Relaxed structures from a DFT study of interstitial F at the 1/2⟨110⟩ 60° dislocation in Al (Fm-3m)

They can include metastable forms and reference structures, such as a clean host or a free molecule. Learned potentials proposed many of the starting structures, and made any amorphous part.

The defect in the dipole's cell (Al630F), relaxed in PBEsol with the first 423 atoms held:
631
Lattice="43.3893 0 -0.7098 1.2841 27.7781 0.7352 0 0 8.5178" pbc="T T T"
Al 42.283 10.453 -0.291
Al 39.009 12.646 -0.262
Al 22.583 3.271 -0.233
Al 24.313 5.518 -0.17
Al 40.767 8.048 -0.192
Al 37.442 10.248 -0.186
Al 37.671 3.33 -0.068
Al 34.268 5.519 -0.109
Al 39.254 5.678 -0.104
Al 26.018 7.792 -0.125
Al 30.944 7.769 -0.119
Al 21.109 7.94 -0.125
Al 35.867 7.873 -0.133
Al 27.684 10.086 -0.096
Al 32.569 10.109 -0.125
Al 22.811 10.21 -0.08
Al 41.154 1.187 -0.003
Al 42.734 3.523 -0.03
Al 24.48 12.485 -0.044
Al 2.209 8.272 0.344
Al 3.698 10.674 0.251
Al 0.896 5.864 0.652
Al 2.873 1.386 0.794
Al 4.491 3.717 0.83
Al 44.328 24.488 0.819
Al 42.745 22.14 0.854
Al 8.019 1.49 0.991
Al 42.991 15.171 1.014
Al 18.273 1.177 1.109
Al 13.153 1.408 1.09
Al 9.747 3.768 1.118
Al 6.125 5.994 1.135
Al 41.42 12.756 1.096
Al 20.053 3.373 1.179
Al 14.944 3.61 1.175
Al 21.814 5.596 1.242
Al 43.195 8.152 1.166
Al 39.868 10.345 1.187
Al 26.805 5.466 1.262
Al 36.758 5.592 1.316
Al 16.768 5.804 1.251
Al 41.759 5.77 1.322
Al 11.492 6.012 1.274
Al 28.48 7.762 1.299
Al 33.406 7.808 1.298
Al 23.559 7.853 1.292
Al 18.676 8.045 1.302
Al 38.322 7.954 1.264
Al 13.914 8.303 1.338
Al 25.244 10.131 1.331
Al 30.127 10.079 1.312
Al 35.008 10.167 1.269
Al 40.196 3.424 1.367
Al 9.278 8.399 1.398
Al 20.391 10.314 1.353
Al 15.6 10.571 1.396
Al 22.07 12.585 1.393
Al 17.28 12.84 1.433
Al 10.841 10.766 1.463
Al 12.485 13.056 1.479
Al 18.94 15.113 1.468
Al 14.131 15.335 1.505
Al 9.285 15.421 1.545
Al 20.624 17.385 1.509
Al 15.8 17.611 1.541
Al 2.543 26.828 1.519
Al 4.59 8.361 1.597
Al 6.091 10.733 1.584
Al 7.673 13.087 1.55
Al 4.438 15.35 1.617
Al 1.169 17.57 1.647
Al 6.042 17.709 1.586
Al 10.927 17.733 1.557
Al 2.744 19.945 1.594
Al 17.502 19.881 1.586
Al 12.593 20.028 1.586
Al 7.667 20.05 1.58
Al 19.306 22.127 1.638
Al 4.342 22.299 1.57
Al 14.298 22.302 1.631
Al 9.317 22.37 1.6
Al 5.97 24.639 1.578
Al 7.621 26.969 1.622
Al 2.851 12.971 1.67
Al 16.026 24.549 1.694
Al 10.992 24.67 1.651
Al 12.698 26.944 1.728
Al 1.298 10.569 1.763
Al 17.784 26.762 1.766
Al 1.9 3.621 2.147
Al 0.314 1.288 2.159
Al 3.465 5.945 2.217
Al 43.389 26.731 2.198
Al 5.437 1.463 2.298
Al 43.678 19.864 2.326
Al 7.12 3.751 2.441
Al 43.83 12.869 2.449
Al 42.132 17.473 2.403
Al 15.714 1.298 2.523
Al 10.59 1.477 2.476
Al 42.283 10.453 2.548
Al 40.58 15.061 2.495
Al 22.583 3.271 2.606
Al 17.508 3.488 2.596
Al 12.357 3.721 2.583
Al 40.767 8.048 2.648
Al 39.009 12.646 2.577
Al 24.312 5.518 2.669
Al 34.268 5.519 2.73
Al 19.304 5.694 2.663
Al 39.254 5.678 2.736
Al 14.176 5.92 2.684
Al 8.78 6.023 2.666
Al 26.018 7.792 2.714
Al 30.943 7.769 2.72
Al 21.109 7.94 2.714
Al 35.867 7.873 2.706
Al 16.274 8.166 2.736
Al 27.684 10.086 2.743
Al 32.569 10.109 2.714
Al 37.442 10.248 2.653
Al 41.154 1.187 2.837
Al 37.671 3.33 2.771
Al 42.734 3.523 2.809
Al 11.592 8.408 2.785
Al 22.811 10.21 2.76
Al 17.988 10.436 2.791
Al 13.221 10.698 2.846
Al 24.48 12.485 2.796
Al 19.672 12.708 2.832
Al 6.946 8.365 2.88
Al 8.466 10.761 2.934
Al 14.886 12.964 2.875
Al 10.078 13.096 2.929
Al 21.332 14.981 2.868
Al 16.541 15.235 2.907
Al 11.711 15.399 2.942
Al 18.22 17.507 2.947
Al 5.264 13.044 3.023
Al 6.861 15.402 2.995
Al 3.602 17.651 3.031
Al 8.484 17.739 2.988
Al 13.367 17.689 2.969
Al 19.935 19.776 2.998
Al 5.204 20.01 3.003
Al 15.051 19.967 3.008
Al 10.131 20.057 3.002
Al 1.852 22.226 2.984
Al 6.83 22.35 3.002
Al 11.806 22.353 3.037
Al 3.457 24.572 2.968
Al 8.481 24.676 3.034
Al 5.082 26.911 2.983
Al 3.698 10.674 3.091
Al 2.017 15.271 3.087
Al 16.796 22.224 3.058
Al 18.557 24.448 3.121
Al 13.506 24.626 3.097
Al 10.161 26.978 3.105
Al 2.209 8.272 3.184
Al 20.337 26.644 3.191
Al 15.237 26.868 3.173
Al 0.896 5.864 3.491
Al 2.873 1.386 3.633
Al 4.491 3.717 3.669
Al 42.745 22.14 3.694
Al 44.328 24.488 3.658
Al 8.019 1.49 3.83
Al 18.273 1.177 3.948
Al 13.153 1.408 3.929
Al 41.42 12.756 3.935
Al 42.991 15.171 3.853
Al 20.053 3.373 4.018
Al 14.944 3.61 4.014
Al 9.747 3.768 3.958
Al 6.125 5.994 3.974
Al 43.195 8.152 4.005
Al 39.868 10.345 4.027
Al 26.805 5.466 4.102
Al 21.814 5.596 4.082
Al 16.768 5.804 4.09
Al 11.492 6.012 4.114
Al 28.48 7.762 4.138
Al 33.406 7.808 4.137
Al 23.559 7.853 4.131
Al 18.676 8.045 4.142
Al 38.322 7.954 4.104
Al 35.008 10.167 4.108
Al 40.196 3.424 4.206
Al 36.758 5.592 4.155
Al 41.759 5.77 4.161
Al 13.914 8.303 4.177
Al 9.278 8.399 4.238
Al 25.244 10.131 4.17
Al 30.127 10.079 4.152
Al 20.391 10.314 4.192
Al 15.6 10.571 4.235
Al 22.07 12.585 4.233
Al 10.841 10.766 4.302
Al 17.28 12.84 4.272
Al 12.485 13.056 4.318
Al 18.94 15.113 4.308
Al 14.131 15.335 4.344
Al 20.624 17.385 4.349
Al 4.59 8.361 4.436
Al 6.091 10.733 4.423
Al 7.673 13.087 4.389
Al 9.285 15.421 4.384
Al 15.8 17.611 4.38
Al 6.042 17.709 4.425
Al 10.927 17.733 4.397
Al 2.744 19.945 4.433
Al 17.502 19.881 4.426
Al 12.593 20.028 4.425
Al 7.667 20.05 4.419
Al 4.342 22.299 4.409
Al 9.317 22.37 4.44
Al 5.97 24.639 4.417
Al 2.543 26.828 4.358
Al 2.851 12.971 4.509
Al 4.438 15.35 4.456
Al 1.169 17.57 4.487
Al 19.306 22.127 4.477
Al 14.298 22.302 4.47
Al 16.026 24.549 4.533
Al 10.992 24.67 4.49
Al 7.621 26.969 4.461
Al 1.298 10.569 4.602
Al 17.784 26.762 4.605
Al 12.698 26.944 4.567
Al 0.314 1.288 4.998
Al 1.9 3.621 4.986
Al 43.389 26.731 5.037
Al 5.437 1.463 5.137
Al 3.465 5.945 5.056
Al 42.132 17.473 5.243
Al 43.678 19.864 5.165
Al 10.59 1.477 5.316
Al 7.12 3.751 5.281
Al 43.83 12.869 5.289
Al 40.58 15.061 5.334
Al 15.714 1.298 5.362
Al 22.583 3.271 5.445
Al 17.508 3.488 5.436
Al 12.357 3.721 5.422
Al 42.283 10.453 5.387
Al 39.009 12.646 5.417
Al 24.312 5.518 5.508
Al 19.304 5.694 5.502
Al 14.176 5.92 5.523
Al 8.78 6.023 5.506
Al 35.867 7.873 5.545
Al 40.767 8.048 5.487
Al 37.442 10.248 5.493
Al 37.671 3.33 5.61
Al 42.734 3.523 5.648
Al 34.268 5.519 5.57
Al 39.254 5.678 5.575
Al 26.018 7.792 5.553
Al 30.944 7.769 5.56
Al 21.109 7.94 5.553
Al 16.274 8.166 5.576
Al 11.592 8.408 5.624
Al 27.684 10.086 5.582
Al 32.569 10.109 5.554
Al 22.811 10.21 5.599
Al 17.988 10.436 5.63
Al 24.48 12.485 5.635
Al 41.154 1.187 5.676
Al 6.946 8.365 5.72
Al 13.221 10.698 5.685
Al 19.672 12.708 5.671
Al 14.886 12.964 5.714
Al 21.332 14.981 5.707
Al 16.541 15.235 5.746
Al 8.466 10.761 5.773
Al 10.078 13.096 5.768
Al 6.861 15.402 5.835
Al 11.711 15.399 5.781
Al 18.22 17.507 5.787
Al 8.484 17.739 5.827
Al 13.367 17.689 5.809
Al 19.935 19.776 5.837
Al 5.204 20.01 5.842
Al 15.051 19.967 5.847
Al 10.131 20.057 5.841
Al 1.852 22.226 5.823
Al 6.83 22.35 5.841
Al 3.457 24.572 5.807
Al 5.082 26.911 5.823
Al 3.698 10.674 5.93
Al 5.264 13.044 5.863
Al 2.017 15.271 5.926
Al 3.602 17.651 5.871
Al 16.796 22.224 5.897
Al 11.806 22.353 5.877
Al 13.506 24.626 5.936
Al 8.481 24.676 5.873
Al 10.161 26.978 5.945
Al 2.209 8.272 6.023
Al 18.557 24.448 5.96
Al 20.337 26.644 6.031
Al 15.237 26.868 6.012
Al 0.896 5.864 6.33
Al 2.873 1.386 6.472
Al 4.491 3.717 6.508
Al 42.745 22.14 6.533
Al 44.328 24.488 6.497
Al 8.019 1.49 6.669
Al 42.991 15.171 6.692
Al 18.273 1.177 6.787
Al 13.153 1.408 6.769
Al 9.747 3.768 6.797
Al 6.125 5.994 6.814
Al 43.195 8.152 6.845
Al 41.42 12.756 6.775
Al 20.053 3.373 6.858
Al 14.944 3.61 6.853
Al 26.805 5.466 6.941
Al 21.814 5.596 6.921
Al 16.768 5.804 6.929
Al 38.322 7.954 6.943
Al 35.008 10.167 6.948
Al 39.868 10.345 6.866
Al 40.196 3.424 7.046
Al 36.758 5.592 6.995
Al 41.759 5.77 7
Al 11.493 6.012 6.953
Al 28.48 7.762 6.977
Al 33.406 7.808 6.976
Al 23.559 7.853 6.971
Al 18.676 8.045 6.981
Al 13.914 8.303 7.016
Al 25.244 10.131 7.01
Al 30.127 10.079 6.991
Al 20.391 10.314 7.032
Al 9.278 8.399 7.077
Al 15.6 10.571 7.074
Al 10.841 10.766 7.142
Al 22.07 12.585 7.072
Al 17.28 12.84 7.112
Al 18.94 15.113 7.147
Al 7.673 13.087 7.228
Al 12.485 13.056 7.157
Al 14.131 15.335 7.183
Al 9.285 15.421 7.223
Al 20.624 17.385 7.188
Al 15.8 17.611 7.219
Al 10.927 17.733 7.236
Al 4.342 22.299 7.248
Al 2.543 26.828 7.197
Al 4.59 8.361 7.275
Al 6.091 10.733 7.262
Al 2.851 12.971 7.348
Al 4.438 15.35 7.295
Al 1.169 17.57 7.326
Al 6.042 17.709 7.265
Al 2.744 19.945 7.273
Al 17.502 19.881 7.265
Al 12.593 20.028 7.264
Al 7.667 20.05 7.258
Al 19.306 22.127 7.316
Al 14.298 22.302 7.31
Al 9.317 22.37 7.279
Al 5.97 24.639 7.256
Al 10.992 24.67 7.33
Al 7.621 26.969 7.301
Al 1.298 10.569 7.442
Al 16.026 24.549 7.372
Al 17.784 26.762 7.445
Al 12.698 26.944 7.406
Al 0.314 1.288 7.838
Al 1.9 3.621 7.826
Al 3.465 5.945 7.895
Al 43.389 26.731 7.876
Al 5.437 1.463 7.977
Al 43.678 19.864 8.005
Al 7.12 3.751 8.12
Al 43.83 12.869 8.128
Al 42.132 17.473 8.082
Al 15.714 1.298 8.202
Al 10.59 1.477 8.155
Al 40.58 15.061 8.174
Al 17.508 3.488 8.275
Al 12.357 3.721 8.262
Al 19.304 5.694 8.341
Al 8.78 6.023 8.345
Al 14.176 5.92 8.362
Al 16.274 8.166 8.415
Al 11.592 8.408 8.464
Al 17.988 10.436 8.47
Al 13.221 10.698 8.524
Al 19.672 12.708 8.511
Al 21.332 14.981 8.546
Al 6.946 8.365 8.559
Al 8.466 10.761 8.613
Al 14.886 12.964 8.553
Al 10.078 13.096 8.607
Al 16.541 15.235 8.586
Al 11.711 15.399 8.621
Al 18.22 17.507 8.626
Al 13.367 17.689 8.648
Al 3.457 24.572 8.647
Al 5.264 13.044 8.702
Al 6.861 15.402 8.674
Al 3.602 17.651 8.71
Al 8.484 17.739 8.667
Al 19.935 19.776 8.677
Al 5.204 20.01 8.681
Al 15.051 19.967 8.687
Al 10.131 20.057 8.68
Al 1.852 22.226 8.663
Al 16.796 22.224 8.737
Al 6.83 22.35 8.681
Al 11.806 22.353 8.716
Al 8.481 24.676 8.713
Al 5.082 26.911 8.662
Al 2.017 15.271 8.766
Al 18.557 24.448 8.8
Al 13.506 24.626 8.776
Al 10.161 26.978 8.784
Al 20.337 26.644 8.87
Al 15.237 26.868 8.852
Al 25.911 0.875 -0.258
Al 20.821 1.066 -0.307
Al 27.621 3.142 -0.17
Al 34.18 12.459 -0.167
Al 30.98 0.847 -0.112
Al 32.633 3.178 -0.094
Al 29.293 5.446 -0.131
Al 29.325 12.385 -0.093
Al 36.072 0.999 -0.033
Al 26.81 21.801 0.201
Al 28.779 24.008 0.313
Al 23.627 24.233 0.283
Al 25.438 26.427 0.375
Al 30.58 26.294 0.568
Al 34.164 24.126 0.728
Al 35.756 26.45 0.733
Al 39.293 24.31 0.808
Al 40.856 26.639 0.765
Al 41.232 19.767 0.941
Al 37.793 21.96 0.896
Al 39.72 17.364 1.034
Al 23.368 0.963 1.128
Al 38.176 14.952 1.128
Al 36.393 19.565 1.056
Al 32.88 21.726 1.056
Al 28.449 0.822 1.236
Al 25.107 3.196 1.209
Al 36.598 12.545 1.205
Al 34.924 17.154 1.17
Al 30.125 3.14 1.292
Al 35.147 3.247 1.345
Al 31.779 5.468 1.306
Al 31.755 12.401 1.295
Al 33.362 14.748 1.253
Al 30.144 16.998 1.338
Al 31.648 19.365 1.305
Al 33.518 0.907 1.36
Al 38.615 1.094 1.4
Al 26.897 12.415 1.353
Al 28.53 14.699 1.354
Al 23.724 14.86 1.421
Al 25.39 17.131 1.441
Al 27.052 19.404 1.485
Al 22.344 19.655 1.555
Al 29.789 21.739 1.579
Al 24.326 21.914 1.626
Al 26.204 24.11 1.72
Al 21.088 24.342 1.703
Al 28.008 26.332 1.831
Al 22.883 26.541 1.776
Al 31.518 23.946 2.031
Al 33.162 26.336 2.079
Al 36.763 24.225 2.219
Al 41.812 24.398 2.233
Al 38.316 26.548 2.173
Al 35.331 21.872 2.338
Al 40.272 22.049 2.295
Al 38.808 19.666 2.407
Al 20.819 1.067 2.533
Al 37.32 17.256 2.514
Al 25.911 0.877 2.579
Al 35.773 14.842 2.603
Al 34.003 19.471 2.588
Al 30.98 0.836 2.721
Al 27.621 3.142 2.668
Al 32.633 3.178 2.744
Al 29.293 5.448 2.709
Al 29.325 12.387 2.748
Al 34.182 12.457 2.672
Al 30.946 14.702 2.728
Al 32.535 17.055 2.671
Al 36.071 1.001 2.807
Al 26.123 14.762 2.81
Al 27.768 17.034 2.816
Al 23.013 17.256 2.898
Al 29.344 19.372 2.853
Al 24.713 19.529 2.946
Al 27.058 21.805 3.01
Al 21.794 22.02 3.046
Al 28.826 24.028 3.144
Al 23.63 24.235 3.117
Al 25.436 26.433 3.21
Al 30.598 26.271 3.391
Al 34.189 24.127 3.571
Al 35.756 26.452 3.57
Al 40.856 26.639 3.605
Al 37.808 21.958 3.738
Al 39.295 24.309 3.651
Al 41.233 19.768 3.781
Al 32.708 21.816 3.791
Al 39.719 17.367 3.875
Al 36.405 19.559 3.889
Al 23.369 0.963 3.967
Al 25.106 3.196 4.049
Al 36.598 12.547 4.045
Al 38.175 14.952 3.969
Al 34.933 17.129 3.997
Al 28.453 0.819 4.072
Al 30.126 3.139 4.129
Al 31.778 5.468 4.146
Al 31.754 12.4 4.132
Al 33.363 14.742 4.081
Al 33.523 0.908 4.199
Al 38.614 1.092 4.241
Al 35.149 3.248 4.184
Al 26.898 12.415 4.192
Al 28.531 14.699 4.193
Al 30.144 17.004 4.172
Al 31.658 19.37 4.157
Al 23.724 14.86 4.261
Al 25.389 17.131 4.283
Al 27.043 19.405 4.327
Al 22.343 19.656 4.397
Al 29.81 21.776 4.397
Al 24.318 21.912 4.432
Al 26.204 24.121 4.536
Al 21.088 24.341 4.541
Al 22.882 26.542 4.613
Al 28.013 26.341 4.664
Al 31.525 24.05 4.861
Al 33.177 26.355 4.919
Al 38.313 26.545 5.013
Al 35.311 21.86 5.135
Al 40.273 22.048 5.137
Al 36.75 24.218 5.063
Al 41.812 24.398 5.074
Al 38.806 19.667 5.251
Al 25.913 0.875 5.419
Al 20.82 1.066 5.373
Al 35.77 14.846 5.447
Al 37.317 17.258 5.358
Al 34.044 19.399 5.386
Al 27.621 3.14 5.507
Al 29.293 5.446 5.548
Al 34.18 12.458 5.511
Al 32.543 17.019 5.495
Al 30.976 0.845 5.561
Al 36.068 0.995 5.645
Al 32.633 3.177 5.585
Al 29.324 12.383 5.586
Al 30.945 14.694 5.563
Al 26.123 14.764 5.649
Al 27.766 17.039 5.654
Al 23.013 17.256 5.739
Al 29.369 19.378 5.676
Al 24.715 19.535 5.787
Al 26.795 21.796 5.824
Al 21.801 22.02 5.883
Al 28.783 24.039 5.972
Al 23.625 24.235 5.954
Al 25.437 26.433 6.048
Al 30.582 26.291 6.24
Al 34.121 24.102 6.416
Al 35.744 26.437 6.409
Al 40.856 26.639 6.444
Al 32.918 21.636 6.547
Al 39.291 24.309 6.489
Al 41.233 19.767 6.619
Al 37.787 21.959 6.576
Al 39.72 17.365 6.714
Al 36.396 19.568 6.735
Al 23.369 0.96 6.807
Al 38.174 14.952 6.808
Al 28.45 0.825 6.913
Al 25.106 3.194 6.887
Al 36.598 12.547 6.885
Al 33.36 14.753 6.928
Al 34.924 17.141 6.851
Al 33.53 0.916 7.037
Al 30.126 3.139 6.971
Al 35.15 3.25 7.022
Al 31.78 5.466 6.988
Al 26.897 12.412 7.031
Al 31.755 12.402 6.971
Al 28.526 14.692 7.033
Al 30.13 16.967 7.01
Al 31.684 19.211 6.968
Al 38.612 1.092 7.079
Al 23.725 14.862 7.1
Al 25.392 17.138 7.121
Al 27.058 19.416 7.163
Al 22.347 19.658 7.237
Al 29.217 21.684 7.239
Al 24.303 21.917 7.291
F 31.176 22.184 7.333
Al 26.18 24.128 7.388
Al 21.09 24.34 7.382
Al 28 26.336 7.51
Al 22.882 26.541 7.454
Al 31.552 24.111 7.73
Al 33.192 26.386 7.762
Al 36.737 24.219 7.896
Al 41.813 24.399 7.912
Al 38.311 26.544 7.851
Al 35.297 21.874 8.003
Al 40.269 22.049 7.973
Al 38.804 19.667 8.088
Al 37.314 17.261 8.195
Al 35.77 14.846 8.287
Al 34 19.463 8.256
Al 30.946 14.693 8.407
Al 32.541 17.024 8.364
Al 26.122 14.762 8.49
Al 27.766 17.033 8.492
Al 29.37 19.333 8.523
Al 23.013 17.256 8.577
Al 24.718 19.534 8.625
Al 21.803 22.02 8.73
